Relaxed structures from a DFT study of the intrinsic stacking fault on (111) in a random zinc-blende Cd0.75Mg0.25Te alloy

They can include metastable forms and reference structures, such as a clean host or a free molecule. Learned potentials proposed many of the starting structures, and made any amorphous part.

The alloy (54 Cd, 18 Mg and 72 Te atoms), relaxed in r2SCAN:
144
Lattice="13.8613 -8.0028 0 0 16.0056 0 2.3102 1.3338 22.6495" pbc="T T T"
Cd 9.233 -2.651 0.467
Cd 13.868 -2.66 0.469
Cd 2.33 1.314 0.463
Mg 6.924 1.327 0.457
Cd 11.538 1.34 0.478
Cd 4.634 5.326 0.481
Cd 9.233 5.32 0.475
Mg 13.867 5.333 0.473
Cd 6.926 9.346 0.494
Cd 11.563 9.334 0.471
Cd 2.31 9.364 0.486
Mg 4.613 13.35 0.474
Te 9.243 -2.665 3.305
Te 13.874 -2.661 3.305
Te 2.317 1.321 3.302
Te 6.931 1.327 3.254
Te 11.578 1.354 3.319
Te 9.206 5.346 3.316
Te 13.856 5.293 3.272
Te 4.645 5.353 3.321
Te 6.892 9.321 3.335
Te 11.552 9.332 3.309
Te 2.311 9.378 3.328
Te 4.622 13.296 3.275
Cd 6.914 -1.336 4.246
Cd 4.63 2.667 4.249
Cd 11.556 6.649 4.242
Cd 9.226 10.663 4.246
Cd 2.308 14.644 4.233
Cd 13.869 -5.337 4.258
Cd 11.556 -1.325 4.258
Cd 9.236 2.661 4.25
Mg 13.867 2.67 4.256
Cd 2.321 6.691 4.263
Mg 6.929 6.676 4.253
Mg 4.618 10.673 4.255
Te 13.872 -5.304 7.1
Te 11.577 -1.351 7.1
Te 6.919 -1.308 7.09
Te 9.219 2.64 7.094
Te 13.892 2.649 7.059
Te 4.65 2.653 7.092
Te 2.287 6.692 7.113
Te 6.925 6.668 7.055
Te 11.56 6.658 7.085
Te 4.584 10.654 7.06
Te 9.233 10.668 7.089
Te 2.309 14.668 7.075
Cd 9.234 -2.661 8.027
Mg 13.871 -2.662 8.022
Cd 2.319 1.334 8.036
Mg 6.929 1.328 8.03
Cd 11.563 1.336 8.029
Cd 4.613 5.336 8.027
Cd 9.235 5.326 8.021
Cd 13.867 5.316 8.048
Mg 2.308 9.338 8.036
Cd 6.909 9.336 8.034
Cd 11.561 9.338 8.027
Cd 4.62 13.324 8.039
Te 13.861 -2.667 10.826
Te 6.928 1.332 10.833
Te 2.308 9.37 10.843
Te 9.233 -2.662 10.87
Te 2.312 1.293 10.879
Te 11.587 1.357 10.874
Te 4.612 5.33 10.869
Te 9.242 5.337 10.862
Te 13.898 5.313 10.891
Te 11.552 9.334 10.87
Te 6.891 9.352 10.875
Te 4.591 13.317 10.885
Cd 13.869 -5.33 11.809
Cd 6.912 -1.334 11.814
Cd 11.555 -1.327 11.801
Cd 4.619 2.657 11.823
Cd 9.241 2.659 11.802
Mg 13.877 2.666 11.804
Cd 2.299 6.69 11.8
Cd 6.928 6.672 11.808
Cd 11.568 6.656 11.806
Mg 4.601 10.669 11.796
Cd 9.23 10.664 11.807
Mg 2.315 14.662 11.812
Te 13.894 -5.317 14.647
Te 11.549 -1.326 14.638
Te 9.243 2.67 14.638
Te 13.898 2.689 14.608
Te 2.302 6.642 14.64
Te 6.926 6.662 14.645
Te 11.563 6.67 14.644
Te 4.582 10.688 14.599
Te 9.232 10.67 14.644
Te 2.35 14.656 14.618
Te 6.898 -1.31 14.653
Te 4.594 2.648 14.666
Cd 11.555 -4.003 15.578
Mg 4.606 0.002 15.581
Cd 9.232 -0.002 15.598
Cd 13.865 0.019 15.578
Mg 2.32 4.004 15.572
Cd 6.92 3.988 15.598
Cd 11.57 3.992 15.589
Cd 4.608 8.017 15.564
Cd 9.242 7.997 15.594
Cd 13.892 8.001 15.565
Mg 2.312 12.017 15.564
Cd 6.906 12.007 15.568
Te 11.544 -3.999 18.415
Te 4.658 0.024 18.382
Te 9.24 0.038 18.44
Te 13.828 0.028 18.418
Te 2.313 4.005 18.372
Te 6.965 3.976 18.441
Te 11.525 3.983 18.432
Te 4.615 8.003 18.402
Te 9.239 7.961 18.431
Te 13.868 8.003 18.405
Te 2.312 12.018 18.364
Te 6.925 12.006 18.407
Cd 13.868 -2.658 19.341
Cd 2.327 1.336 19.347
Cd 4.632 5.325 19.341
Cd 13.854 5.326 19.35
Cd 2.304 9.352 19.343
Cd 9.234 -2.651 19.359
Mg 6.931 1.33 19.361
Mg 11.545 1.339 19.356
Mg 9.244 5.322 19.355
Cd 6.933 9.334 19.353
Cd 11.547 9.332 19.353
Cd 4.613 13.357 19.354
Te 13.86 -2.662 22.178
Te 9.208 -2.649 22.2
Te 2.32 1.301 22.185
Te 6.966 1.309 22.165
Te 11.527 1.359 22.158
Te 4.626 5.326 22.179
Te 9.243 5.296 22.158
Te 13.89 5.355 22.189
Te 6.925 9.338 22.19
Te 11.546 9.336 22.192
Te 2.312 9.353 22.18
Te 4.622 13.383 22.196

The alloy (54 Cd, 18 Mg and 72 Te atoms), relaxed in r2SCAN:
144
Lattice="13.8613 -8.0028 0 0 16.0056 0 -2.3102 1.3338 22.65" pbc="T T T"
Cd 11.56 -6.671 0.468
Mg 4.61 -2.653 0.477
Cd 9.232 -2.652 0.461
Cd 2.329 1.314 0.458
Mg 6.923 1.327 0.465
Cd 11.537 1.339 0.471
Cd 0.001 5.342 0.476
Cd 4.635 5.324 0.477
Cd 9.232 5.319 0.47
Cd 6.927 9.346 0.497
Cd 2.308 9.366 0.488
Mg 0.005 13.337 0.476
Te 9.247 -2.667 3.299
Te 2.318 1.321 3.297
Te 6.935 1.328 3.265
Te 11.58 1.351 3.31
Te 0.006 5.34 3.314
Te 4.653 5.35 3.317
Te 9.207 5.345 3.31
Te 6.899 9.32 3.34
Te 11.551 9.332 3.306
Te 2.309 9.38 3.331
Te -0.002 13.298 3.277
Te 4.619 13.301 3.278
Cd 6.919 -1.337 4.244
Cd 9.242 2.664 4.249
Cd 11.555 6.649 4.236
Cd 2.324 6.687 4.243
Mg 4.62 10.673 4.247
Cd 2.307 14.648 4.247
Cd 11.553 -1.323 4.269
Cd 0.007 2.663 4.256
Cd 4.631 2.666 4.252
Mg 6.935 6.674 4.255
Mg 0.002 10.673 4.255
Cd 9.231 10.664 4.255
Te 9.246 -5.306 7.099
Te 6.953 -1.351 7.086
Te 2.302 -1.313 7.091
Te 11.524 -1.314 7.115
Te 4.602 2.642 7.094
Te 9.268 2.646 7.092
Te 0.027 2.652 7.098
Te 2.307 6.669 7.086
Te 6.941 6.663 7.059
Te 11.552 6.666 7.078
Te -0.035 10.656 7.059
Te 4.614 10.671 7.051
Cd 11.554 -6.668 8.038
Mg 9.244 -2.664 8.02
Mg 2.312 1.328 8.026
Cd 6.936 1.327 8.034
Mg 11.557 1.331 8.04
Cd -0.013 5.333 8.029
Cd 4.629 5.329 8.024
Cd 9.244 5.323 8.046
Cd 2.298 9.348 8.029
Cd 6.929 9.335 8.024
Cd 0 13.325 8.043
Cd 4.617 13.338 8.024
Te 9.239 -2.666 10.824
Te 2.307 1.331 10.831
Te 11.55 1.367 10.848
Te 6.964 1.354 10.878
Te -0.009 5.33 10.872
Te 4.624 5.337 10.863
Te 9.275 5.316 10.891
Te 6.929 9.334 10.865
Te 11.551 9.297 10.881
Te 2.272 9.356 10.871
Te -0.029 13.317 10.887
Te 4.613 13.341 10.865
Cd 9.247 -5.329 11.806
Cd 6.933 -1.329 11.803
Cd 11.538 -1.314 11.802
Cd -0.002 2.657 11.824
Cd 4.619 2.658 11.804
Mg 9.256 2.667 11.801
Cd 2.308 6.674 11.805
Cd 6.947 6.659 11.808
Mg 11.554 6.659 11.811
Mg -0.017 10.668 11.798
Cd 4.609 10.664 11.808
Cd 2.294 14.672 11.812
Te 9.271 -5.317 14.644
Te 11.541 -1.361 14.641
Te 6.927 -1.327 14.639
Te 4.621 2.67 14.64
Te 9.277 2.69 14.606
Te 2.304 6.663 14.642
Te 6.941 6.671 14.645
Te 11.591 6.652 14.618
Te -0.039 10.687 14.6
Te 4.611 10.67 14.645
Te 2.277 -1.31 14.652
Te -0.028 2.647 14.666
Cd 6.934 -4.004 15.579
Mg 11.559 -3.999 15.571
Cd 4.61 -0.001 15.599
Cd 9.243 0.02 15.578
Cd 2.298 3.99 15.599
Cd 6.949 3.993 15.588
Mg 11.552 4.014 15.564
Cd -0.013 8.017 15.564
Cd 4.619 7.997 15.594
Cd 9.271 8.002 15.564
Cd 2.285 12.007 15.569
Mg -0.015 16.007 15.582
Te 6.925 -3.998 18.416
Te 11.556 -3.998 18.371
Te 0.04 0.024 18.382
Te 4.622 0.037 18.441
Te 9.209 0.029 18.418
Te 2.345 3.977 18.442
Te 6.908 3.983 18.431
Te 11.555 4.014 18.364
Te -0.002 8.003 18.402
Te 4.62 7.96 18.431
Te 9.25 8.003 18.403
Te 2.306 12.006 18.408
Cd 11.57 -6.667 19.346
Cd 9.25 -2.658 19.338
Cd 11.548 1.348 19.343
Cd 0.012 5.326 19.343
Cd 9.236 5.326 19.348
Cd 4.614 -2.651 19.361
Mg 2.313 1.331 19.362
Mg 6.925 1.34 19.356
Mg 4.625 5.321 19.354
Cd 2.314 9.334 19.357
Cd 6.928 9.332 19.352
Cd -0.006 13.357 19.355
Te 9.238 -2.663 22.175
Te 2.346 1.311 22.166
Te 11.553 1.348 22.18
Te 6.902 1.359 22.157
Te 0.002 5.328 22.182
Te 4.622 5.292 22.155
Te 9.27 5.355 22.188
Te 2.303 9.339 22.194
Te 6.923 9.336 22.189
Te 11.558 9.304 22.184
Te 0 13.384 22.197
Te 4.584 13.356 22.203

The alloy (54 Cd, 18 Mg and 72 Te atoms), relaxed in r2SCAN:
144
Lattice="13.8613 -8.0028 0 0 16.0056 0 0 -2.6676 22.6501" pbc="T T T"
Cd 11.561 -6.673 0.466
Mg 4.61 -2.657 0.47
Cd 9.232 -2.654 0.467
Cd 2.326 1.312 0.468
Mg 6.924 1.324 0.464
Cd 11.538 1.336 0.472
Cd 0.005 5.338 0.466
Cd 4.635 5.324 0.474
Cd 9.234 5.32 0.475
Cd 6.926 9.346 0.498
Cd 2.311 9.362 0.489
Mg 0.004 13.336 0.476
Te 11.553 -6.673 3.303
Te 4.619 -2.71 3.27
Te 9.245 -2.667 3.306
Te 2.312 1.321 3.309
Te 6.932 1.325 3.263
Te 11.579 1.351 3.312
Te 0.011 5.337 3.301
Te 9.208 5.348 3.316
Te 13.857 5.298 3.277
Te 4.649 5.354 3.313
Te 6.896 9.323 3.341
Te 2.312 9.378 3.333
Cd 2.31 -1.361 4.245
Cd 6.915 -1.341 4.245
Cd 4.629 2.669 4.242
Cd 9.24 2.662 4.244
Cd 2.321 6.686 4.249
Cd 11.556 6.653 4.246
Mg 0.003 10.672 4.246
Cd 9.23 -5.342 4.255
Cd 11.558 -1.326 4.257
Cd 0.003 2.668 4.268
Mg 6.93 6.676 4.253
Mg 4.619 10.673 4.257
Te -0.001 10.67 7.048
Te 9.266 -5.352 7.098
Te 13.836 -5.317 7.113
Te 2.335 -1.354 7.088
Te 6.906 -1.359 7.088
Te 11.58 -1.351 7.099
Te 4.616 2.667 7.083
Te 9.246 2.659 7.087
Te 2.279 6.658 7.095
Te 6.926 6.67 7.056
Te 11.56 6.696 7.091
Te 4.614 10.699 7.063
Mg 11.558 -6.669 8.02
Mg 4.618 -2.677 8.025
Cd 9.243 -2.67 8.032
Cd 2.298 1.326 8.025
Cd 6.928 1.321 8.027
Cd 11.563 1.328 8.047
Mg 0.002 5.329 8.043
Cd 4.617 5.343 8.036
Cd 9.243 5.339 8.025
Cd 2.311 9.34 8.036
Cd 6.92 9.342 8.023
Cd 0.002 13.334 8.036
Te 11.55 -6.669 10.824
Te 4.618 -2.669 10.829
Te 9.274 -2.645 10.877
Te 13.859 -2.636 10.851
Te 2.301 1.328 10.869
Te 6.934 1.335 10.866
Te 11.589 1.317 10.892
Te 9.24 5.334 10.866
Te 4.584 5.352 10.878
Te 2.281 9.321 10.881
Te 6.92 9.341 10.865
Te 0.001 13.298 10.878
Cd 9.243 -5.33 11.799
Cd 13.849 -5.317 11.803
Cd 2.309 -1.345 11.823
Cd 6.928 -1.343 11.806
Mg 11.566 -1.333 11.8
Cd 4.617 2.669 11.808
Cd 9.259 2.658 11.807
Mg 2.293 6.671 11.793
Cd 6.921 6.665 11.809
Cd 11.559 6.674 11.807
Mg 0.006 10.662 11.813
Cd 4.603 10.673 11.813
Te 13.852 -5.363 14.642
Te 9.238 -5.329 14.637
Te 6.932 -1.333 14.641
Te 11.587 -1.311 14.606
Te 4.614 2.66 14.645
Te 9.253 2.668 14.645
Te 2.271 6.687 14.597
Te 6.922 6.668 14.645
Te 11.583 6.686 14.645
Te 0.041 10.654 14.619
Te 2.283 -1.355 14.665
Te 4.588 10.694 14.652
Cd 6.922 -4.004 15.599
Cd 11.553 -3.982 15.577
Mg 0.009 0.001 15.571
Cd 4.609 -0.013 15.6
Cd 9.259 -0.009 15.589
Cd 2.297 4.017 15.563
Cd 6.931 3.995 15.594
Cd 11.582 4 15.566
Mg 0.001 8.015 15.564
Cd 4.595 8.005 15.568
Cd 9.245 8 15.578
Mg 2.297 12.005 15.583
Te 6.93 -3.962 18.442
Te 11.519 -3.971 18.417
Te 0.004 0.005 18.371
Te 4.656 -0.024 18.442
Te 9.217 -0.018 18.432
Te 2.306 4.003 18.402
Te 6.929 3.96 18.431
Te 11.559 4.003 18.405
Te 0.002 8.017 18.363
Te 4.615 8.007 18.407
Te 9.234 8.007 18.414
Te 2.349 12.03 18.383
Cd 11.559 -6.657 19.338
Cd 13.857 -2.651 19.342
Cd 2.322 1.325 19.34
Cd 11.545 1.327 19.35
Cd 0.018 13.342 19.346
Mg 4.622 -2.669 19.365
Mg 9.235 -2.661 19.357
Mg 6.936 1.321 19.356
Cd 4.623 5.335 19.354
Cd 9.236 5.332 19.353
Cd 2.302 9.356 19.355
Cd 6.925 9.355 19.359
Te 11.548 -6.666 22.174
Te 4.654 -2.691 22.169
Te 9.213 -2.646 22.159
Te 2.316 1.321 22.179
Te 6.935 1.29 22.158
Te 11.58 1.352 22.19
Te 0.003 5.348 22.18
Te 4.615 5.336 22.191
Te 9.233 5.333 22.191
Te 2.308 9.379 22.197
Te 6.896 9.353 22.2
Te 0.008 13.303 22.185

The alloy (54 Cd, 18 Mg and 72 Te atoms), relaxed in r2SCAN:
144
Lattice="13.8613 -8.0028 0 0 16.0056 0 -2.3102 1.3338 22.6493" pbc="T T T"
Cd 11.562 -6.674 0.464
Mg 4.612 -2.654 0.471
Cd 9.235 -2.652 0.471
Cd 2.329 1.313 0.464
Mg 6.923 1.327 0.457
Cd 11.54 1.337 0.476
Cd 0.005 5.341 0.47
Cd 4.635 5.324 0.482
Cd 9.233 5.32 0.466
Cd 6.93 9.346 0.498
Cd 2.31 9.365 0.488
Mg 0.007 13.335 0.475
Te 9.245 -2.665 3.31
Te 2.315 1.322 3.303
Te 6.929 1.33 3.256
Te 11.579 1.35 3.316
Te 0.008 5.341 3.306
Te 9.205 5.348 3.305
Te 4.647 5.354 3.322
Te 6.898 9.323 3.341
Te 11.549 9.33 3.301
Te 2.309 9.38 3.332
Te -0.001 13.298 3.277
Te 4.619 13.303 3.272
Cd 6.916 -1.334 4.239
Cd 0.003 2.664 4.249
Cd 4.628 2.67 4.248
Cd 9.238 2.664 4.232
Cd 11.553 6.649 4.23
Cd 2.319 6.689 4.249
Mg 6.933 6.676 4.249
Mg 4.619 10.676 4.239
Cd 2.308 14.648 4.242
Cd 11.555 -1.325 4.267
Mg 0.002 10.675 4.251
Cd 9.23 10.663 4.253
Te 6.935 6.666 7.048
Te 4.62 10.675 7.039
Te 9.27 -5.321 7.093
Te 2.334 -1.328 7.082
Te 6.904 -1.314 7.079
Te 11.58 -1.35 7.11
Te 4.616 2.636 7.087
Te -0.03 2.679 7.087
Te 9.243 2.661 7.07
Te 2.278 6.685 7.091
Te 11.556 6.655 7.069
Te -0.001 10.633 7.052
Cd 6.931 -3.999 8.012
Mg 11.552 -3.996 8.023
Cd 0.006 -0.002 8.022
Mg 4.616 -0.004 8.02
Cd 9.245 -0.013 8.024
Cd 2.306 4 8.015
Cd 6.926 4 8.024
Cd 11.563 3.986 8.037
Mg -0.007 8.007 8.033
Cd 4.62 8.004 8.008
Cd 9.243 8.001 8.029
Cd 2.302 11.995 8.022
Te 11.555 -3.994 10.824
Te 4.608 -0.007 10.821
Te -0.004 8.041 10.836
Te 4.629 7.996 10.849
Te 6.931 -4.003 10.855
Te 9.24 0.035 10.871
Te 2.306 3.997 10.86
Te 6.962 3.981 10.866
Te 11.553 4 10.886
Te 9.276 7.983 10.872
Te 2.274 11.986 10.865
Te -0.032 15.987 10.866
Cd 9.25 -5.338 11.803
Cd 6.925 -1.327 11.801
Cd 11.553 -1.326 11.801
Cd -0.008 2.661 11.818
Cd 4.627 2.661 11.801
Mg 9.255 2.676 11.801
Mg 11.555 6.65 11.808
Cd 2.3 6.676 11.795
Cd 6.942 6.66 11.803
Mg -0.016 10.67 11.797
Cd 4.611 10.669 11.799
Cd 2.303 14.669 11.807
Te 9.27 -5.321 14.645
Te 11.546 -1.363 14.644
Te 6.925 -1.325 14.64
Te 4.623 2.67 14.64
Te 9.273 2.691 14.609
Te 2.301 6.663 14.637
Te 6.938 6.67 14.644
Te 11.587 6.652 14.617
Te -0.034 10.686 14.604
Te 4.613 10.671 14.64
Te 2.284 -1.313 14.65
Te -0.029 2.649 14.663
Cd 6.934 -4.003 15.578
Mg 11.558 -4.002 15.569
Cd 4.612 0 15.605
Cd 9.246 0.018 15.576
Cd 2.298 3.99 15.594
Cd 6.946 3.995 15.594
Mg 11.553 4.013 15.556
Cd -0.01 8.017 15.569
Cd 4.615 7.999 15.591
Cd 9.267 7.999 15.567
Cd 2.29 12.006 15.573
Mg -0.012 16.005 15.569
Te 6.924 -3.997 18.414
Te 11.554 -3.998 18.37
Te 0.038 0.024 18.372
Te 4.62 0.039 18.445
Te 9.209 0.029 18.416
Te 2.343 3.978 18.437
Te 6.906 3.984 18.436
Te 11.554 4.015 18.358
Te -0.003 8.004 18.406
Te 4.617 7.962 18.428
Te 9.248 8.002 18.405
Te 2.306 12.007 18.411
Cd 11.571 -6.667 19.343
Cd 9.249 -2.656 19.339
Cd 11.546 1.351 19.341
Cd 0.01 5.325 19.342
Cd 9.238 5.325 19.35
Cd 6.925 9.332 19.348
Cd 4.615 -2.65 19.363
Mg 2.308 1.332 19.358
Mg 6.926 1.34 19.358
Mg 4.622 5.323 19.353
Cd 2.314 9.335 19.358
Cd -0.009 13.359 19.351
Te 9.239 -2.663 22.176
Te 4.589 -2.65 22.204
Te 2.344 1.31 22.162
Te 11.555 1.348 22.179
Te 6.905 1.357 22.16
Te 0.006 5.325 22.181
Te 4.621 5.294 22.154
Te 9.272 5.353 22.19
Te 2.306 9.338 22.195
Te 6.924 9.336 22.185
Te 11.561 9.302 22.182
Te 0.001 13.383 22.193

The alloy (54 Cd, 18 Mg and 72 Te atoms), relaxed in r2SCAN:
144
Lattice="13.8613 -8.0028 0 0 16.0056 0 0 -2.6676 22.6498" pbc="T T T"
Cd 11.561 -6.672 0.466
Mg 4.611 -2.654 0.47
Cd 9.234 -2.65 0.469
Cd 2.327 1.315 0.464
Mg 6.921 1.329 0.459
Cd 11.538 1.339 0.476
Cd 0.004 5.343 0.468
Cd 4.634 5.326 0.48
Cd 9.233 5.321 0.47
Cd 6.929 9.348 0.497
Cd 2.31 9.366 0.484
Mg 0.006 13.336 0.476
Te 11.551 -6.676 3.303
Te 4.622 -2.707 3.27
Te 9.247 -2.664 3.309
Te 2.313 1.32 3.303
Te 6.928 1.33 3.258
Te 11.579 1.349 3.316
Te 0.011 5.339 3.304
Te 9.205 5.346 3.31
Te 4.647 5.351 3.321
Te 6.902 9.322 3.34
Te 2.312 9.378 3.328
Te -0.001 13.295 3.278
Cd 2.311 -1.361 4.238
Cd 6.917 -1.335 4.239
Cd 4.625 2.667 4.248
Cd 9.237 2.661 4.237
Cd 11.554 6.648 4.233
Cd 2.319 6.688 4.248
Mg 6.931 6.676 4.247
Mg 0.004 10.67 4.248
Mg 4.621 10.672 4.238
Cd 9.234 -5.341 4.252
Cd 11.559 -1.327 4.264
Cd 0.004 2.666 4.254
Te 6.926 6.67 7.046
Te 0.003 10.626 7.048
Te 4.62 10.671 7.038
Te 9.272 -5.314 7.093
Te 13.831 -5.317 7.092
Te 11.586 -1.35 7.106
Te 2.337 -1.33 7.077
Te 6.903 -1.313 7.078
Te 4.609 2.635 7.088
Te 9.242 2.659 7.075
Te 2.276 6.688 7.09
Te 11.556 6.656 7.072
Cd 6.928 -3.998 8.009
Mg 11.552 -3.992 8.036
Cd 0.009 -0.001 8.011
Mg 4.615 -0.005 8.023
Cd 9.248 -0.017 8.022
Mg 13.855 0.004 8.045
Cd 2.306 4.005 8.025
Cd 6.922 4.001 8.015
Cd 11.567 3.984 8.026
Cd 4.616 8.006 8.022
Cd 9.239 8.004 8.015
Cd 2.302 11.994 8.017
Te 11.551 -3.961 10.84
Te 4.614 -0.006 10.826
Te 6.919 -4.007 10.851
Te 0.004 0.008 10.853
Te 9.273 -0.025 10.868
Te 13.858 0.003 10.853
Te 2.309 4.039 10.871
Te 6.935 3.995 10.855
Te 11.589 3.979 10.87
Te 4.588 7.988 10.865
Te 9.241 8.001 10.857
Te 2.274 11.985 10.86
Cd 9.248 -5.325 11.799
Cd 13.854 -5.319 11.804
Cd 2.311 -1.342 11.817
Cd 6.928 -1.331 11.8
Mg 11.571 -1.328 11.798
Cd 4.613 2.661 11.802
Cd 9.252 2.657 11.797
Mg 2.289 6.683 11.792
Cd 6.922 6.669 11.805
Cd 11.556 6.661 11.805
Mg 0.004 10.646 11.807
Cd 4.608 10.666 11.808
Te 13.852 -5.363 14.647
Te 9.238 -5.327 14.639
Te 6.932 -1.329 14.64
Te 11.585 -1.311 14.607
Te 4.613 2.658 14.642
Te 9.249 2.668 14.64
Te 2.275 6.687 14.599
Te 6.922 6.669 14.645
Te 11.579 6.681 14.648
Te 0.037 10.652 14.616
Te 2.285 -1.353 14.662
Te 4.592 10.692 14.651
Cd 6.923 -4 15.6
Cd 11.554 -3.981 15.58
Mg 0.007 -0.002 15.567
Cd 4.609 -0.013 15.601
Cd 9.258 -0.006 15.591
Cd 2.299 4.016 15.565
Cd 6.928 3.995 15.591
Cd 11.578 3.995 15.567
Mg 0.001 8.014 15.557
Cd 4.598 8.006 15.573
Cd 9.245 8.001 15.579
Mg 2.298 12.004 15.571
Te 6.931 -3.963 18.441
Te 11.519 -3.973 18.419
Te 0.004 0.002 18.368
Te 4.654 -0.025 18.442
Te 9.217 -0.019 18.433
Te 2.307 4.002 18.403
Te 6.929 3.959 18.428
Te 11.559 3.999 18.405
Te 0.003 8.016 18.359
Te 4.616 8.005 18.411
Te 9.235 8.006 18.415
Te 2.348 12.028 18.374
Cd 11.56 -6.659 19.339
Cd 13.858 -2.651 19.341
Cd 2.32 1.324 19.341
Cd 9.237 5.33 19.35
Cd 0.019 13.339 19.344
Mg 4.619 -2.672 19.36
Mg 9.235 -2.661 19.358
Mg 6.934 1.321 19.354
Cd 11.547 1.323 19.351
Cd 4.624 5.332 19.357
Cd 2.301 9.357 19.351
Cd 6.926 9.354 19.361
Te 11.548 -6.663 22.176
Te 4.654 -2.689 22.164
Te 9.213 -2.641 22.16
Te 2.315 1.326 22.179
Te 6.931 1.294 22.156
Te 11.58 1.354 22.191
Te 4.616 5.338 22.194
Te 9.234 5.335 22.187
Te 0.003 5.352 22.178
Te 2.31 9.383 22.193
Te 6.898 9.356 22.202
Te 0.008 13.304 22.183

The alloy (54 Cd, 18 Mg and 72 Te atoms), relaxed in r2SCAN:
144
Lattice="13.8613 -8.0028 0 0 16.0056 0 2.3102 1.3338 22.6494" pbc="T T T"
Cd 9.233 -2.651 0.47
Cd 13.865 -2.662 0.472
Cd 2.326 1.312 0.463
Mg 6.922 1.327 0.457
Cd 11.538 1.337 0.479
Cd 4.633 5.324 0.48
Cd 9.232 5.32 0.471
Mg 13.866 5.333 0.475
Cd 6.928 9.346 0.497
Cd 11.559 9.332 0.467
Cd 2.309 9.364 0.485
Mg 4.61 13.351 0.468
Te 9.247 -2.662 3.31
Te 13.874 -2.663 3.308
Te 2.315 1.32 3.302
Te 6.932 1.329 3.256
Te 11.582 1.351 3.319
Te 9.208 5.35 3.311
Te 13.861 5.296 3.277
Te 4.649 5.352 3.32
Te 6.901 9.324 3.34
Te 11.549 9.332 3.304
Te 2.313 9.379 3.328
Te 4.621 13.301 3.268
Cd 6.915 -1.336 4.239
Cd 4.629 2.666 4.244
Cd 9.238 2.664 4.235
Mg 13.87 2.672 4.249
Cd 2.323 6.689 4.249
Mg 6.932 6.677 4.247
Cd 11.557 6.652 4.235
Mg 4.621 10.676 4.238
Cd 2.311 14.646 4.239
Cd 13.866 -5.339 4.253
Cd 11.56 -1.325 4.266
Cd 9.231 10.667 4.253
Te 13.87 2.63 7.049
Te 6.925 6.668 7.046
Te 4.618 10.675 7.038
Te 13.831 -5.325 7.091
Te 11.583 -1.35 7.109
Te 6.897 -1.318 7.078
Te 4.613 2.63 7.082
Te 9.239 2.661 7.072
Te 2.281 6.687 7.092
Te 11.56 6.659 7.075
Te 9.266 10.691 7.094
Te 2.337 14.675 7.079
Mg 11.551 -3.996 8.026
Mg 4.615 -0.005 8.03
Cd 9.242 -0.016 8.012
Mg 13.856 0.006 8.032
Cd 2.309 4.001 8.011
Cd 6.919 3.999 8.018
Cd 11.566 3.984 8.021
Cd 4.618 8.007 8.021
Cd 9.238 8.002 8.013
Cd 13.873 8 8.028
Cd 2.304 11.997 8.033
Cd 6.926 12.007 8.022
Te 11.552 -4.003 10.829
Te 4.584 -0.018 10.833
Te 13.859 0.04 10.835
Te 9.228 -0.009 10.855
Te 2.314 4.009 10.854
Te 6.923 3.997 10.859
Te 11.586 3.977 10.863
Te 4.62 8.04 10.864
Te 9.247 7.994 10.854
Te 13.899 7.983 10.874
Te 2.306 12.004 10.883
Te 6.896 11.988 10.867
Cd 13.86 -5.338 11.804
Cd 6.91 -1.337 11.808
Cd 11.558 -1.331 11.796
Cd 4.615 2.651 11.819
Cd 9.247 2.667 11.799
Mg 13.876 2.668 11.802
Cd 2.304 6.686 11.8
Cd 6.924 6.67 11.806
Cd 11.564 6.658 11.798
Mg 4.603 10.679 11.796
Cd 9.236 10.673 11.798
Mg 2.319 14.656 11.806
Te 13.888 -5.322 14.646
Te 11.549 -1.327 14.636
Te 9.244 2.672 14.64
Te 13.893 2.689 14.61
Te 2.301 6.642 14.644
Te 6.922 6.662 14.646
Te 11.559 6.668 14.641
Te 4.586 10.687 14.603
Te 9.234 10.671 14.639
Te 2.348 14.655 14.615
Te 6.901 -1.312 14.651
Te 4.593 2.646 14.664
Cd 11.554 -4.003 15.58
Mg 4.607 -0.001 15.574
Cd 9.234 0 15.597
Cd 13.864 0.019 15.58
Mg 2.316 4.001 15.565
Cd 6.919 3.988 15.599
Cd 11.568 3.994 15.594
Cd 4.607 8.017 15.569
Cd 9.239 7.999 15.591
Cd 13.887 7.997 15.565
Mg 2.311 12.016 15.556
Cd 6.911 12.007 15.571
Te 11.546 -3.997 18.415
Te 4.659 0.024 18.376
Te 9.242 0.039 18.439
Te 13.829 0.029 18.419
Te 2.314 4.005 18.367
Te 6.964 3.978 18.441
Te 11.527 3.984 18.436
Te 4.617 8.005 18.406
Te 9.24 7.962 18.428
Te 13.87 8.001 18.404
Te 2.313 12.018 18.359
Te 6.928 12.008 18.41
Cd 13.871 -2.658 19.34
Cd 2.329 1.336 19.343
Cd 4.63 5.325 19.341
Cd 11.548 9.332 19.349
Cd 2.305 9.354 19.343
Cd 9.237 -2.649 19.361
Mg 6.931 1.331 19.358
Mg 11.546 1.34 19.358
Mg 9.244 5.324 19.354
Cd 13.858 5.325 19.351
Cd 6.935 9.335 19.356
Cd 4.612 13.357 19.35
Te 13.858 -2.663 22.177
Te 9.208 -2.649 22.202
Te 2.317 1.299 22.182
Te 6.963 1.311 22.162
Te 11.524 1.358 22.16
Te 4.624 5.325 22.18
Te 9.241 5.294 22.155
Te 13.89 5.353 22.192
Te 6.925 9.338 22.193
Te 11.543 9.335 22.186
Te 2.312 9.351 22.18
Te 4.619 13.382 22.192
